Relaxed point defects in FePt (P4/mmm)

Each is one defect in a periodic cell, named by the atoms that it adds and removes. Nearby atoms may have rearranged, and its site needn't be the most stable one. Unless it was free, the lattice is the bulk crystal's, which may come from another functional.

One Fe vacancy (Fe31Pt32, net moment 112.9 μB), relaxed in r2SCAN:
63
Lattice="-5.4648 -5.4648 7.4514 -5.4648 5.4648 7.4514 -21.8591 0 14.9028" pbc="T T T"
Fe -2.732 -2.732 3.726
Fe -5.465 0 3.726
Fe -2.828 0 3.734
Fe -2.732 2.732 3.726
Pt -6.825 -1.368 5.646
Pt -6.825 1.368 5.646
Fe -5.465 -2.901 7.451
Fe -8.22 -2.709 7.451
Fe -10.93 0 7.451
Fe -8.294 0 7.451
Fe -5.465 0 7.451
Fe -8.22 2.709 7.451
Fe -5.465 2.901 7.451
Pt -6.825 -1.368 9.257
Pt -6.825 1.368 9.257
Pt -12.294 -1.364 9.364
Pt -9.565 -1.364 9.364
Pt -12.294 1.364 9.364
Pt -9.565 1.364 9.364
Fe -10.93 -2.828 11.169
Fe -13.662 -2.732 11.177
Fe -16.394 0 11.177
Fe -13.758 0 11.169
Fe -10.93 0 11.204
Fe -13.662 2.732 11.177
Fe -10.93 2.828 11.169
Pt -12.293 -1.363 13.003
Pt -9.566 -1.363 13.003
Pt -12.293 1.363 13.003
Pt -9.566 1.363 13.003
Pt -17.762 -1.36 13.097
Pt -15.026 -1.36 13.097
Pt -17.762 1.36 13.097
Pt -15.026 1.36 13.097
Fe -19.104 -2.755 14.903
Fe -16.394 -2.829 14.903
Fe -19.295 0 14.903
Fe -16.394 0 14.903
Fe -13.493 0 14.903
Fe -19.104 2.755 14.903
Fe -16.394 2.829 14.903
Pt -17.762 -1.36 16.708
Pt -15.026 -1.36 16.708
Pt -17.762 1.36 16.708
Pt -15.026 1.36 16.708
Pt -23.222 -1.363 16.802
Pt -20.496 -1.363 16.802
Pt -23.222 1.363 16.802
Pt -20.496 1.363 16.802
Fe -21.859 -2.828 18.637
Fe -21.859 0 18.601
Fe -19.031 0 18.637
Fe -21.859 2.828 18.637
Pt -23.223 -1.364 20.442
Pt -20.495 -1.364 20.442
Pt -23.223 1.364 20.442
Pt -20.495 1.364 20.442
Pt -25.963 -1.368 20.549
Pt -25.963 1.368 20.549
Fe -24.495 0 22.354
Pt -25.963 -1.368 24.16
Pt -25.963 1.368 24.16
Fe -29.961 0 26.071
